Relaxed crystal structures

BiCu6O8Br (Fm-3m), relaxed in r2SCAN+U:
{"group": "Fm-3m", "cell": {"a": 9.256}, "sites": [["Bi", "4a", 0, 0, 0], ["Cu", "24d", 0, 0.25, 0.25], ["Br", "4b", 0.5, 0.5, 0.5], ["O", "32f", 0.1408, 0.1408, 0.1408]]}

LiTaO3 (R-3c), relaxed in r2SCAN+U:
{"group": "R-3c", "cell": {"a": 5.181, "c": 13.686}, "sites": [["Li", "6a", 0, 0, 0.25], ["Ta", "6b", 0, 0, 0], ["O", "18e", 0.379, 0, 0.25]]}

LiTaO3 (R3c), relaxed in r2SCAN+U:
{"group": "R3c", "cell": {"a": 5.137, "c": 13.798}, "sites": [["Ta", "6a", 0, 0, 0], ["Li", "6a", 0, 0, 0.283], ["O", "18b", 0.0471, 0.3437, 0.0689]]}
